Relaxed structures from a DFT study of an adlayer of Al(CH3) on Al/Ni-terminated NiAl(110)

They can include metastable forms and reference structures, such as a clean host or a free molecule. Learned potentials proposed many of the starting structures, and made any amorphous part.

A slab (Al33CH3Ni32), relaxed in rev-vdW-DF2 with the first 32 atoms held:
69
Lattice="9.9787 0 0 -3.3262 9.408 0 0 0 25" pbc="T T F"
Ni 0 0 6
Al 2.495 0 6
Ni 4.989 0 6
Al 7.484 0 6
Al -0.832 2.352 6
Ni 1.663 2.352 6
Al 4.158 2.352 6
Ni 6.652 2.352 6
Ni -1.663 4.704 6
Al 0.832 4.704 6
Ni 3.326 4.704 6
Al 5.821 4.704 6
Al -2.495 7.056 6
Ni 0 7.056 6
Al 2.495 7.056 6
Ni 4.989 7.056 6
Al 0.832 1.176 8.037
Ni 3.326 1.176 8.037
Al 5.821 1.176 8.037
Ni 8.316 1.176 8.037
Ni 0 3.528 8.037
Al 2.495 3.528 8.037
Ni 4.989 3.528 8.037
Al 7.484 3.528 8.037
Al -0.832 5.88 8.037
Ni 1.663 5.88 8.037
Al 4.158 5.88 8.037
Ni 6.653 5.88 8.037
Ni -1.663 8.232 8.037
Al 0.832 8.232 8.037
Ni 3.326 8.232 8.037
Al 5.821 8.232 8.037
Ni -0.001 0.009 10.038
Al 2.495 0 10.05
Ni 1.656 2.362 10.04
Ni 6.661 2.354 10.038
Ni -1.652 4.701 10.04
Ni 3.315 4.707 10.04
Al 5.821 4.704 10.05
Ni 0.007 7.046 10.04
Ni 4.981 7.054 10.038
Ni 1.664 9.399 10.038
Al 7.484 0 10.071
Al 4.167 2.346 10.055
Al -0.831 2.353 10.071
Al 0.832 4.704 10.058
Al 2.494 7.055 10.071
Al 7.475 7.062 10.055
Ni 3.337 1.143 11.974
Ni 8.317 1.178 11.996
Ni 5.024 3.529 11.975
Ni 1.648 5.858 12.049
Ni 6.618 5.879 11.975
Ni 3.325 8.23 11.996
Ni -1.674 8.264 11.975
Al 2.563 3.479 12.116
Ni 0.016 3.55 12.05
Al -0.9 5.928 12.116
Al 0.835 1.194 12.177
Al 5.829 1.17 12.167
Al 7.5 3.537 12.177
Al 4.141 5.871 12.177
Al 0.828 8.213 12.177
Al 5.813 8.238 12.167
Al 0.832 4.704 13.953
C 0.838 4.705 15.909
H 0.201 3.901 16.306
H 1.859 4.559 16.293
H 0.464 5.665 16.297

A slab (Al34C2H6Ni32), relaxed in rev-vdW-DF2 with the first 32 atoms held:
74
Lattice="9.9787 0 0 -3.3262 9.408 0 0 0 25" pbc="T T F"
Ni 0 0 6
Al 2.495 0 6
Ni 4.989 0 6
Al 7.484 0 6
Al -0.832 2.352 6
Ni 1.663 2.352 6
Al 4.158 2.352 6
Ni 6.652 2.352 6
Ni -1.663 4.704 6
Al 0.832 4.704 6
Ni 3.326 4.704 6
Al 5.821 4.704 6
Al -2.495 7.056 6
Ni 0 7.056 6
Al 2.495 7.056 6
Ni 4.989 7.056 6
Al 0.832 1.176 8.037
Ni 3.326 1.176 8.037
Al 5.821 1.176 8.037
Ni 8.316 1.176 8.037
Ni 0 3.528 8.037
Al 2.495 3.528 8.037
Ni 4.989 3.528 8.037
Al 7.484 3.528 8.037
Al -0.832 5.88 8.037
Ni 1.663 5.88 8.037
Al 4.158 5.88 8.037
Ni 6.653 5.88 8.037
Ni -1.663 8.232 8.037
Al 0.832 8.232 8.037
Ni 3.326 8.232 8.037
Al 5.821 8.232 8.037
Ni 4.997 0.011 10.047
Ni 1.664 2.354 10.047
Ni 3.325 4.702 10.047
Ni -0.008 7.045 10.047
Ni 4.991 7.058 10.047
Ni 6.651 9.406 10.047
Al 7.487 0.002 10.06
Al -0.822 2.345 10.052
Al 4.159 2.355 10.06
Ni 6.657 2.359 10.05
Al 0.83 4.701 10.06
Al 5.812 4.711 10.052
Ni 8.311 4.697 10.05
Al 2.486 7.062 10.067
Al 7.482 7.053 10.06
Al -0.822 9.402 10.067
Ni 3.364 1.179 11.988
Ni 8.351 1.164 12.038
Ni 0.023 3.499 12.037
Ni 4.967 3.557 12.038
Ni 1.625 5.877 11.988
Ni 6.618 5.891 12.038
Ni -1.653 8.195 11.988
Ni 3.316 8.269 11.988
Al 0.905 1.124 12.132
Al 7.484 3.528 12.068
Al 4.084 5.932 12.133
Al 5.843 1.207 12.188
Al 2.495 3.528 12.192
Al -0.853 5.849 12.188
Al 0.832 8.232 12.167
Al 5.821 8.232 12.192
Al 9.11 2.378 13.941
Al 5.859 4.677 13.942
C 9.133 2.363 15.901
C 5.841 4.69 15.901
H 0.002 1.765 16.27
H 8.207 1.925 16.303
H -0.742 3.383 16.302
H 5.741 3.67 16.301
H 6.767 5.129 16.301
H 4.993 5.286 16.274

A slab (Al34C2H6Ni32), relaxed in rev-vdW-DF2 with the first 32 atoms held:
74
Lattice="9.9787 0 0 -3.3262 9.408 0 0 0 25" pbc="T T F"
Ni 0 0 6
Al 2.495 0 6
Ni 4.989 0 6
Al 7.484 0 6
Al -0.832 2.352 6
Ni 1.663 2.352 6
Al 4.158 2.352 6
Ni 6.652 2.352 6
Ni -1.663 4.704 6
Al 0.832 4.704 6
Ni 3.326 4.704 6
Al 5.821 4.704 6
Al -2.495 7.056 6
Ni 0 7.056 6
Al 2.495 7.056 6
Ni 4.989 7.056 6
Al 0.832 1.176 8.037
Ni 3.326 1.176 8.037
Al 5.821 1.176 8.037
Ni 8.316 1.176 8.037
Ni 0 3.528 8.037
Al 2.495 3.528 8.037
Ni 4.989 3.528 8.037
Al 7.484 3.528 8.037
Al -0.832 5.88 8.037
Ni 1.663 5.88 8.037
Al 4.158 5.88 8.037
Ni 6.653 5.88 8.037
Ni -1.663 8.232 8.037
Al 0.832 8.232 8.037
Ni 3.326 8.232 8.037
Al 5.821 8.232 8.037
Ni 4.967 0.004 10.042
Al 7.476 0.003 10.045
Ni 1.675 2.333 10.042
Ni 6.645 2.358 10.043
Al 9.142 2.359 10.045
Al 0.837 4.697 10.045
Ni 3.334 4.698 10.043
Ni 8.304 4.723 10.042
Ni -0.005 7.06 10.047
Al 2.503 7.053 10.045
Ni 5.012 7.052 10.042
Ni -3.321 9.404 10.048
Al 4.16 2.356 10.059
Al 5.818 4.7 10.059
Al -2.48 7.077 10.094
Al -0.847 9.387 10.094
Ni 3.332 1.184 12.029
Ni 8.277 1.204 11.967
Ni 0 3.528 11.965
Ni 4.989 3.528 11.991
Ni 1.702 5.852 11.967
Ni 6.646 5.872 12.029
Ni 3.326 8.232 11.965
Al 0.771 1.208 12.127
Al -0.771 5.848 12.126
Al 0.882 8.186 12.127
Al 5.77 8.278 12.127
Al 5.803 1.169 12.178
Al 2.494 3.508 12.178
Al 7.484 3.548 12.178
Al 4.176 5.887 12.178
Ni -1.663 8.232 12.265
Al 2.596 0.141 14.003
Al 7.383 6.915 14.003
C 2.747 0.358 15.946
C 7.231 6.698 15.946
H 3.37 1.232 16.189
H 6.606 5.827 16.189
H 1.757 0.502 16.405
H -1.758 6.552 16.405
H 6.775 7.588 16.407
H -0.121 8.878 16.407

A slab (Al34C2H6Ni32), relaxed in rev-vdW-DF2 with the first 32 atoms held:
74
Lattice="9.9787 0 0 -3.3262 9.408 0 0 0 25" pbc="T T F"
Ni 0 0 6
Al 2.495 0 6
Ni 4.989 0 6
Al 7.484 0 6
Al -0.832 2.352 6
Ni 1.663 2.352 6
Al 4.158 2.352 6
Ni 6.652 2.352 6
Ni -1.663 4.704 6
Al 0.832 4.704 6
Ni 3.326 4.704 6
Al 5.821 4.704 6
Al -2.495 7.056 6
Ni 0 7.056 6
Al 2.495 7.056 6
Ni 4.989 7.056 6
Al 0.832 1.176 8.037
Ni 3.326 1.176 8.037
Al 5.821 1.176 8.037
Ni 8.316 1.176 8.037
Ni 0 3.528 8.037
Al 2.495 3.528 8.037
Ni 4.989 3.528 8.037
Al 7.484 3.528 8.037
Al -0.832 5.88 8.037
Ni 1.663 5.88 8.037
Al 4.158 5.88 8.037
Ni 6.653 5.88 8.037
Ni -1.663 8.232 8.037
Al 0.832 8.232 8.037
Ni 3.326 8.232 8.037
Al 5.821 8.232 8.037
Ni 4.991 0.003 10.047
Ni 6.651 2.349 10.047
Ni -1.661 4.706 10.047
Ni 3.318 4.692 10.047
Ni -0.002 7.054 10.047
Ni 4.997 7.067 10.047
Ni 0.005 0.007 10.05
Al 7.486 0.003 10.06
Ni 1.659 2.345 10.05
Al 4.156 2.349 10.06
Al 9.138 2.359 10.052
Al 0.829 4.701 10.06
Al 5.812 4.71 10.067
Al 2.504 7.05 10.067
Al -2.492 7.058 10.06
Al -0.822 9.401 10.052
Ni 3.349 1.147 12.038
Ni 8.293 1.205 12.038
Ni -0.035 3.54 12.038
Ni 4.951 3.525 11.988
Ni 1.673 5.843 11.988
Ni 6.642 5.917 11.988
Ni -1.628 8.22 12.038
Ni 3.364 8.235 11.988
Al 0.832 1.176 12.069
Al 7.41 3.58 12.132
Al 0.905 8.18 12.132
Al 5.821 1.176 12.192
Al 2.473 3.497 12.188
Al -0.831 5.88 12.192
Al 4.158 5.88 12.167
Al 5.843 8.263 12.188
Al 2.458 0.026 13.941
Al -0.795 2.326 13.941
C 2.483 0.007 15.901
C -0.818 2.344 15.901
H 2.493 1.03 16.306
H 9.167 1.321 16.306
H 8.255 2.85 16.27
H 0.057 2.88 16.3
H -1.726 8.894 16.301
H 0.055 8.895 16.268

A slab (Al34C2H6Ni32), relaxed in rev-vdW-DF2 with the first 32 atoms held:
74
Lattice="9.9787 0 0 -3.3262 9.408 0 0 0 25" pbc="T T F"
Ni 0 0 6
Al 2.495 0 6
Ni 4.989 0 6
Al 7.484 0 6
Al -0.832 2.352 6
Ni 1.663 2.352 6
Al 4.158 2.352 6
Ni 6.652 2.352 6
Ni -1.663 4.704 6
Al 0.832 4.704 6
Ni 3.326 4.704 6
Al 5.821 4.704 6
Al -2.495 7.056 6
Ni 0 7.056 6
Al 2.495 7.056 6
Ni 4.989 7.056 6
Al 0.832 1.176 8.037
Ni 3.326 1.176 8.037
Al 5.821 1.176 8.037
Ni 8.316 1.176 8.037
Ni 0 3.528 8.037
Al 2.495 3.528 8.037
Ni 4.989 3.528 8.037
Al 7.484 3.528 8.037
Al -0.832 5.88 8.037
Ni 1.663 5.88 8.037
Al 4.158 5.88 8.037
Ni 6.653 5.88 8.037
Ni -1.663 8.232 8.037
Al 0.832 8.232 8.037
Ni 3.326 8.232 8.037
Al 5.821 8.232 8.037
Ni 1.663 2.352 10.046
Ni 6.652 2.352 10.046
Ni -1.662 4.716 10.047
Ni 3.328 4.715 10.047
Ni 1.661 9.396 10.047
Ni 6.651 9.397 10.047
Al 2.486 0.005 10.065
Al 7.475 0.005 10.064
Al -0.832 2.352 10.058
Al 4.158 2.352 10.058
Al 0.84 4.7 10.065
Al 5.83 4.699 10.065
Al -2.495 7.056 10.052
Ni 0 7.056 10.058
Al 2.494 7.056 10.052
Ni 4.989 7.056 10.056
Ni 3.316 1.211 11.987
Ni 8.305 1.21 11.986
Ni 0.011 3.493 11.987
Ni 5 3.494 11.986
Ni 1.712 5.894 12.045
Ni 6.7 5.893 12.043
Ni -1.712 8.219 12.044
Ni 3.279 8.219 12.042
Al -0.75 5.837 12.13
Al 4.239 5.838 12.129
Al 0.75 8.275 12.129
Al 5.74 8.275 12.128
Al 0.821 1.165 12.181
Al 5.81 1.165 12.181
Al 2.505 3.539 12.181
Al 7.495 3.539 12.181
Al -2.495 7.056 13.952
Al 2.496 7.058 13.952
C 2.503 7.065 15.911
C 7.464 7.063 15.911
H 7.321 6.047 16.308
H 1.708 6.42 16.313
H 3.467 6.696 16.296
H -1.571 7.462 16.314
H 6.644 7.696 16.286
H 2.352 8.084 16.299

A slab (Al35C3H9Ni32), relaxed in rev-vdW-DF2 with the first 32 atoms held:
79
Lattice="9.9787 0 0 -3.3262 9.408 0 0 0 25" pbc="T T F"
Ni 0 0 6
Al 2.495 0 6
Ni 4.989 0 6
Al 7.484 0 6
Al -0.832 2.352 6
Ni 1.663 2.352 6
Al 4.158 2.352 6
Ni 6.652 2.352 6
Ni -1.663 4.704 6
Al 0.832 4.704 6
Ni 3.326 4.704 6
Al 5.821 4.704 6
Al -2.495 7.056 6
Ni 0 7.056 6
Al 2.495 7.056 6
Ni 4.989 7.056 6
Al 0.832 1.176 8.037
Ni 3.326 1.176 8.037
Al 5.821 1.176 8.037
Ni 8.316 1.176 8.037
Ni 0 3.528 8.037
Al 2.495 3.528 8.037
Ni 4.989 3.528 8.037
Al 7.484 3.528 8.037
Al -0.832 5.88 8.037
Ni 1.663 5.88 8.037
Al 4.158 5.88 8.037
Ni 6.653 5.88 8.037
Ni -1.663 8.232 8.037
Al 0.832 8.232 8.037
Ni 3.326 8.232 8.037
Al 5.821 8.232 8.037
Ni 6.652 2.36 10.05
Al 0.838 4.696 10.045
Al 5.82 4.702 10.048
Ni 5 7.052 10.048
Ni 1.642 9.403 10.047
Ni 0.003 0.005 10.058
Al 7.475 0.003 10.056
Ni 1.671 2.34 10.055
Al 4.168 2.349 10.055
Al -0.835 2.362 10.056
Ni -1.662 4.721 10.051
Ni 3.326 4.7 10.053
Ni 0.005 7.047 10.056
Al -2.488 7.084 10.084
Al 2.502 7.05 10.055
Al -0.849 9.383 10.087
Ni 3.352 1.148 12.021
Ni 8.27 1.207 11.979
Ni 5.025 3.528 11.98
Ni 0.015 3.551 12.032
Ni 1.697 5.827 12.032
Ni 6.61 5.882 12.014
Ni 3.323 8.231 11.977
Al 0.768 1.229 12.135
Al 2.562 3.464 12.139
Al -0.842 5.9 12.075
Al 0.877 8.17 12.135
Al 5.759 8.283 12.143
Al 5.811 1.165 12.18
Al 7.498 3.563 12.186
Al 4.162 5.879 12.193
Ni -1.701 8.278 12.258
Al 0.791 4.735 13.941
Al 2.585 0.152 14.003
Al 7.412 6.887 13.991
C 2.733 0.383 15.947
C 0.832 4.704 15.903
C 7.25 6.672 15.937
H 3.314 1.287 16.186
H 6.812 5.692 16.18
H 1.581 3.979 16.259
H -0.146 4.411 16.316
H 1.098 5.692 16.31
H 1.74 0.476 16.413
H -1.753 6.748 16.44
H 6.593 7.451 16.357
H -0.086 8.93 16.41

A slab (Al35C3H9Ni32), relaxed in rev-vdW-DF2 with the first 32 atoms held:
79
Lattice="9.9787 0 0 -3.3262 9.408 0 0 0 25" pbc="T T F"
Ni 0 0 6
Al 2.495 0 6
Ni 4.989 0 6
Al 7.484 0 6
Al -0.832 2.352 6
Ni 1.663 2.352 6
Al 4.158 2.352 6
Ni 6.652 2.352 6
Ni -1.663 4.704 6
Al 0.832 4.704 6
Ni 3.326 4.704 6
Al 5.821 4.704 6
Al -2.495 7.056 6
Ni 0 7.056 6
Al 2.495 7.056 6
Ni 4.989 7.056 6
Al 0.832 1.176 8.037
Ni 3.326 1.176 8.037
Al 5.821 1.176 8.037
Ni 8.316 1.176 8.037
Ni 0 3.528 8.037
Al 2.495 3.528 8.037
Ni 4.989 3.528 8.037
Al 7.484 3.528 8.037
Al -0.832 5.88 8.037
Ni 1.663 5.88 8.037
Al 4.158 5.88 8.037
Ni 6.653 5.88 8.037
Ni -1.663 8.232 8.037
Al 0.832 8.232 8.037
Ni 3.326 8.232 8.037
Al 5.821 8.232 8.037
Ni 0.021 0.005 10.047
Ni 6.642 2.356 10.048
Al 0.825 4.712 10.045
Al 5.822 4.705 10.048
Ni 4.99 7.048 10.05
Al 2.512 0.025 10.087
Al 4.152 2.324 10.084
Ni 1.658 2.361 10.057
Al 9.14 2.357 10.055
Ni -1.663 4.708 10.053
Ni 3.325 4.687 10.051
Al 2.498 7.045 10.056
Ni -0.008 7.068 10.055
Al 7.474 7.059 10.055
Ni 1.66 9.402 10.058
Al 4.167 9.405 10.056
Ni 8.319 1.177 11.977
Ni 5.033 3.525 12.014
Ni -0.033 3.58 12.032
Ni 1.648 5.856 12.032
Ni 6.617 5.88 11.98
Ni 3.372 8.2 11.979
Ni -1.689 8.26 12.022
Al 5.884 1.125 12.143
Al 0.787 1.238 12.136
Al 2.506 3.508 12.075
Al -0.898 5.944 12.139
Al 0.896 8.178 12.134
Al 7.48 3.529 12.193
Al 4.144 5.845 12.186
Al 5.831 8.242 12.179
Ni 3.365 1.13 12.258
Al 0.873 4.672 13.941
Al 4.231 2.521 13.991
Al -0.92 9.255 14.003
C 4.395 2.731 15.937
C 0.834 4.702 15.903
C -1.057 9.018 15.947
H 4.858 3.7 16.181
H -1.653 8.124 16.187
H 0.608 3.705 16.311
H 1.8 5.034 16.314
H 0.057 5.397 16.26
H 1.786 0.478 16.421
H 5.029 1.935 16.359
H 3.416 2.682 16.438
H -0.06 8.901 16.402

A slab (Al35C3H9Ni32), relaxed in rev-vdW-DF2 with the first 32 atoms held:
79
Lattice="9.9787 0 0 -3.3262 9.408 0 0 0 25" pbc="T T F"
Ni 0 0 6
Al 2.495 0 6
Ni 4.989 0 6
Al 7.484 0 6
Al -0.832 2.352 6
Ni 1.663 2.352 6
Al 4.158 2.352 6
Ni 6.652 2.352 6
Ni -1.663 4.704 6
Al 0.832 4.704 6
Ni 3.326 4.704 6
Al 5.821 4.704 6
Al -2.495 7.056 6
Ni 0 7.056 6
Al 2.495 7.056 6
Ni 4.989 7.056 6
Al 0.832 1.176 8.037
Ni 3.326 1.176 8.037
Al 5.821 1.176 8.037
Ni 8.316 1.176 8.037
Ni 0 3.528 8.037
Al 2.495 3.528 8.037
Ni 4.989 3.528 8.037
Al 7.484 3.528 8.037
Al -0.832 5.88 8.037
Ni 1.663 5.88 8.037
Al 4.158 5.88 8.037
Ni 6.653 5.88 8.037
Ni -1.663 8.232 8.037
Al 0.832 8.232 8.037
Ni 3.326 8.232 8.037
Al 5.821 8.232 8.037
Ni -1.656 4.695 10.048
Al 0.833 4.706 10.048
Ni 3.318 4.702 10.05
Ni 4.988 7.078 10.047
Al -0.821 9.405 10.045
Al 7.502 0.025 10.087
Ni 1.647 2.345 10.051
Ni 6.648 2.347 10.058
Al 9.123 2.337 10.085
Al 4.147 2.352 10.056
Al 5.815 4.712 10.056
Al 2.501 7.048 10.055
Al -2.487 7.051 10.055
Ni 0.004 7.057 10.053
Ni -3.316 9.406 10.057
Ni 1.677 9.405 10.054
Ni 3.309 1.154 12.032
Ni -0.017 3.568 12.015
Ni 4.945 3.56 11.979
Ni 1.675 5.846 11.98
Ni 6.652 5.883 11.977
Ni -1.602 8.218 12.032
Ni 3.361 8.217 12.021
Al 0.81 1.18 12.076
Al 5.749 1.219 12.134
Al 7.415 3.57 12.143
Al 0.915 8.19 12.138
Al 5.894 8.21 12.136
Al 2.467 3.503 12.187
Al -0.829 5.876 12.193
Al 4.165 5.893 12.179
Ni 8.26 1.196 12.258
Al 2.454 0.027 13.941
Al -0.698 2.478 13.991
Al 4.043 9.272 14.003
C -0.556 2.702 15.938
C 3.861 9.062 15.947
C -0.823 9.404 15.902
H 0.168 3.494 16.182
H 3.279 8.159 16.185
H 2.478 1.015 16.317
H -1.677 8.842 16.312
H 0.1 8.917 16.254
H 6.672 0.522 16.389
H -0.231 1.774 16.432
H 8.449 2.987 16.366
H 4.844 8.973 16.434

A slab (Al35C3H9Ni32), relaxed in rev-vdW-DF2 with the first 32 atoms held:
79
Lattice="9.9787 0 0 -3.3262 9.408 0 0 0 25" pbc="T T F"
Ni 0 0 6
Al 2.495 0 6
Ni 4.989 0 6
Al 7.484 0 6
Al -0.832 2.352 6
Ni 1.663 2.352 6
Al 4.158 2.352 6
Ni 6.652 2.352 6
Ni -1.663 4.704 6
Al 0.832 4.704 6
Ni 3.326 4.704 6
Al 5.821 4.704 6
Al -2.495 7.056 6
Ni 0 7.056 6
Al 2.495 7.056 6
Ni 4.989 7.056 6
Al 0.832 1.176 8.037
Ni 3.326 1.176 8.037
Al 5.821 1.176 8.037
Ni 8.316 1.176 8.037
Ni 0 3.528 8.037
Al 2.495 3.528 8.037
Ni 4.989 3.528 8.037
Al 7.484 3.528 8.037
Al -0.832 5.88 8.037
Ni 1.663 5.88 8.037
Al 4.158 5.88 8.037
Ni 6.653 5.88 8.037
Ni -1.663 8.232 8.037
Al 0.832 8.232 8.037
Ni 3.326 8.232 8.037
Al 5.821 8.232 8.037
Al 0.835 4.71 10.049
Al 2.494 7.056 10.047
Al 4.153 9.402 10.049
Al 2.485 0.007 10.061
Ni 4.979 0.004 10.061
Ni 6.64 2.348 10.057
Al -0.832 2.352 10.062
Ni 1.675 2.356 10.057
Al 4.158 2.352 10.07
Ni -1.664 4.716 10.057
Ni 3.336 4.7 10.06
Al 5.831 4.697 10.061
Ni 4.997 7.048 10.059
Al -2.495 7.056 10.069
Ni -0.007 7.064 10.061
Ni 6.653 9.396 10.056
Ni 8.287 1.136 11.979
Ni 0.028 3.568 11.979
Ni 1.659 5.876 12.03
Ni 3.329 8.237 12.031
Al 0.761 1.226 12.127
Ni 3.291 1.191 12.053
Ni 5.024 3.514 12.053
Al 7.553 3.479 12.129
Al 4.163 5.876 12.079
Ni 6.678 5.853 12.052
Al 0.826 8.236 12.084
Ni -1.689 8.26 12.052
Al 5.804 1.163 12.203
Al 2.511 3.542 12.202
Al -0.825 5.9 12.203
Al 5.813 8.212 12.202
Al 2.498 7.051 13.935
Al 5.8 4.721 13.952
Al -0.817 9.395 13.952
C 2.466 0.009 15.913
C 5.826 4.701 15.913
C 2.527 7.04 15.899
H 3.405 0.406 16.328
H 1.641 0.646 16.269
H 4.989 4.109 16.314
H 6.763 4.256 16.281
H 5.751 5.721 16.322
H 2.697 6.021 16.281
H 1.573 7.402 16.312
H 3.331 7.689 16.28
H -1.016 8.404 16.317

A slab (Al36C4H12Ni32), relaxed in rev-vdW-DF2 with the first 32 atoms held:
84
Lattice="9.9787 0 0 -3.3262 9.408 0 0 0 25" pbc="T T F"
Ni 0 0 6
Al 2.495 0 6
Ni 4.989 0 6
Al 7.484 0 6
Al -0.832 2.352 6
Ni 1.663 2.352 6
Al 4.158 2.352 6
Ni 6.652 2.352 6
Ni -1.663 4.704 6
Al 0.832 4.704 6
Ni 3.326 4.704 6
Al 5.821 4.704 6
Al -2.495 7.056 6
Ni 0 7.056 6
Al 2.495 7.056 6
Ni 4.989 7.056 6
Al 0.832 1.176 8.037
Ni 3.326 1.176 8.037
Al 5.821 1.176 8.037
Ni 8.316 1.176 8.037
Ni 0 3.528 8.037
Al 2.495 3.528 8.037
Ni 4.989 3.528 8.037
Al 7.484 3.528 8.037
Al -0.832 5.88 8.037
Ni 1.663 5.88 8.037
Al 4.158 5.88 8.037
Ni 6.653 5.88 8.037
Ni -1.663 8.232 8.037
Al 0.832 8.232 8.037
Ni 3.326 8.232 8.037
Al 5.821 8.232 8.037
Ni 0.012 0.018 10.049
Ni 3.314 4.686 10.05
Al 5.813 4.708 10.046
Al 2.502 7.05 10.045
Al 7.477 7.062 10.045
Al 4.166 9.404 10.046
Al 2.518 0.016 10.075
Al 4.151 2.325 10.076
Al -0.825 2.379 10.076
Ni 1.664 2.352 10.056
Ni 6.653 2.352 10.052
Al 0.808 4.688 10.075
Ni 8.312 4.706 10.072
Ni 0 7.056 10.052
Ni 4.989 7.056 10.05
Ni 1.666 9.406 10.072
Ni 8.32 1.174 12.007
Ni 4.985 3.53 12.008
Ni 1.667 5.877 12.005
Ni 6.605 5.913 11.97
Ni -1.667 8.235 12.005
Ni 3.373 8.198 11.97
Al 5.899 1.134 12.146
Al 0.843 1.191 12.081
Al 2.483 3.513 12.083
Al 7.406 3.57 12.147
Al -0.897 5.941 12.145
Al 0.897 8.171 12.146
Ni 3.402 1.12 12.247
Ni -0.076 3.583 12.249
Al 4.138 5.852 12.185
Al 5.841 8.26 12.184
Al 9.073 2.188 13.991
Al 4.234 2.512 13.991
Al 0.957 4.838 13.991
Al -0.959 9.276 13.99
C 8.866 1.985 15.936
C 4.448 2.702 15.937
C 1.082 5.11 15.934
C -1.087 9.01 15.934
H 8.623 0.942 16.193
H 4.744 3.729 16.198
H 1.695 5.997 16.157
H -1.715 8.134 16.159
H 5.234 2.019 16.298
H 8.044 2.624 16.298
H 1.796 0.475 16.438
H 1.541 4.246 16.439
H 0.083 5.264 16.373
H -0.091 8.839 16.373
H -0.202 2.272 16.484
H 3.523 2.46 16.482

A slab (Al36C4H12Ni32), relaxed in rev-vdW-DF2 with the first 32 atoms held:
84
Lattice="9.9787 0 0 -3.3262 9.408 0 0 0 25" pbc="T T F"
Ni 0 0 6
Al 2.495 0 6
Ni 4.989 0 6
Al 7.484 0 6
Al -0.832 2.352 6
Ni 1.663 2.352 6
Al 4.158 2.352 6
Ni 6.652 2.352 6
Ni -1.663 4.704 6
Al 0.832 4.704 6
Ni 3.326 4.704 6
Al 5.821 4.704 6
Al -2.495 7.056 6
Ni 0 7.056 6
Al 2.495 7.056 6
Ni 4.989 7.056 6
Al 0.832 1.176 8.037
Ni 3.326 1.176 8.037
Al 5.821 1.176 8.037
Ni 8.316 1.176 8.037
Ni 0 3.528 8.037
Al 2.495 3.528 8.037
Ni 4.989 3.528 8.037
Al 7.484 3.528 8.037
Al -0.832 5.88 8.037
Ni 1.663 5.88 8.037
Al 4.158 5.88 8.037
Ni 6.653 5.88 8.037
Ni -1.663 8.232 8.037
Al 0.832 8.232 8.037
Ni 3.326 8.232 8.037
Al 5.821 8.232 8.037
Al 9.136 2.355 10.046
Al 5.832 4.701 10.046
Al 7.473 7.059 10.046
Al 4.169 9.405 10.046
Ni 0.012 0.006 10.053
Al 2.505 0.035 10.078
Al 4.148 2.317 10.078
Ni 6.641 2.346 10.053
Ni 1.653 2.373 10.058
Ni -1.651 4.71 10.053
Al 0.842 4.739 10.078
Ni 3.337 4.683 10.058
Al 2.485 7.021 10.078
Ni -0.01 7.077 10.058
Ni 4.978 7.05 10.053
Ni 1.673 9.387 10.058
Ni 8.316 1.176 11.971
Ni 5.045 3.489 12.009
Ni -0.056 3.567 12.009
Ni 6.652 5.88 11.971
Ni 3.382 8.193 12.009
Ni -1.719 8.271 12.009
Al 5.876 1.105 12.145
Al 0.777 1.247 12.145
Al 2.495 3.528 12.074
Al 4.213 5.809 12.145
Al -0.886 5.951 12.145
Al 0.832 8.232 12.074
Al 7.484 3.528 12.191
Al 5.821 8.232 12.191
Ni 3.326 1.176 12.26
Ni 1.663 5.88 12.26
Al 4.233 2.531 13.995
Al 0.756 4.525 13.994
Al 2.571 7.235 13.995
Al -0.908 9.229 13.994
C 4.396 2.749 15.942
C 0.595 4.31 15.942
C 2.734 7.451 15.942
C -1.069 9.014 15.942
H 0.209 3.309 16.19
H 4.743 3.764 16.19
H -1.449 8.01 16.19
H 3.085 8.465 16.19
H 5.132 2.034 16.346
H 3.467 6.734 16.345
H 1.547 0.343 16.35
H -0.11 5.052 16.352
H 3.44 2.573 16.458
H 1.56 4.448 16.453
H 1.777 7.279 16.458
H -0.106 9.157 16.454

A slab (Al36C4H12Ni32), relaxed in rev-vdW-DF2 with the first 32 atoms held:
84
Lattice="9.9787 0 0 -3.3262 9.408 0 0 0 25" pbc="T T F"
Ni 0 0 6
Al 2.495 0 6
Ni 4.989 0 6
Al 7.484 0 6
Al -0.832 2.352 6
Ni 1.663 2.352 6
Al 4.158 2.352 6
Ni 6.652 2.352 6
Ni -1.663 4.704 6
Al 0.832 4.704 6
Ni 3.326 4.704 6
Al 5.821 4.704 6
Al -2.495 7.056 6
Ni 0 7.056 6
Al 2.495 7.056 6
Ni 4.989 7.056 6
Al 0.832 1.176 8.037
Ni 3.326 1.176 8.037
Al 5.821 1.176 8.037
Ni 8.316 1.176 8.037
Ni 0 3.528 8.037
Al 2.495 3.528 8.037
Ni 4.989 3.528 8.037
Al 7.484 3.528 8.037
Al -0.832 5.88 8.037
Ni 1.663 5.88 8.037
Al 4.158 5.88 8.037
Ni 6.653 5.88 8.037
Ni -1.663 8.232 8.037
Al 0.832 8.232 8.037
Ni 3.326 8.232 8.037
Al 5.821 8.232 8.037
Al 5.821 4.704 10.036
Al 7.473 0.004 10.053
Ni 9.968 0.011 10.071
Ni 1.66 2.339 10.061
Al 4.158 2.353 10.051
Ni 6.657 2.352 10.061
Al 9.141 2.361 10.064
Ni -1.658 4.712 10.059
Al 0.838 4.696 10.053
Ni 3.324 4.708 10.061
Ni 0.014 7.05 10.07
Al -2.479 7.079 10.075
Al 2.504 7.053 10.064
Ni 4.994 7.064 10.059
Al -0.851 9.381 10.078
Ni 1.651 9.4 10.061
Ni 3.309 1.152 12.016
Ni 8.248 1.194 12.047
Ni 0.014 3.55 12.047
Ni 5.014 3.564 11.97
Ni 1.702 5.823 12.047
Ni 6.631 5.852 12.004
Ni 3.341 8.253 12.047
Al 0.757 1.219 12.145
Al 5.743 1.217 12.135
Al 2.558 3.469 12.136
Al -0.835 5.891 12.085
Al 0.895 8.177 12.145
Al 5.831 8.232 12.087
Al 7.492 3.548 12.201
Al 4.173 5.895 12.201
Ni -1.644 8.26 12.255
Al 2.599 0.15 14.009
Al 0.808 4.719 13.954
Al 7.378 6.903 13.983
Al 4.177 9.396 13.954
C 7.455 0.016 15.916
C 0.836 4.689 15.917
C 7.233 6.691 15.935
C 2.762 0.372 15.955
H 3.321 1.289 16.195
H 6.674 5.775 16.18
H 8.35 0.505 16.33
H 6.573 0.575 16.268
H 1.631 4.018 16.279
H -0.122 4.328 16.323
H 1.029 5.692 16.328
H 4.071 8.405 16.329
H 1.773 0.438 16.435
H -1.753 6.622 16.406
H 6.706 7.544 16.39
H -0.032 8.928 16.407
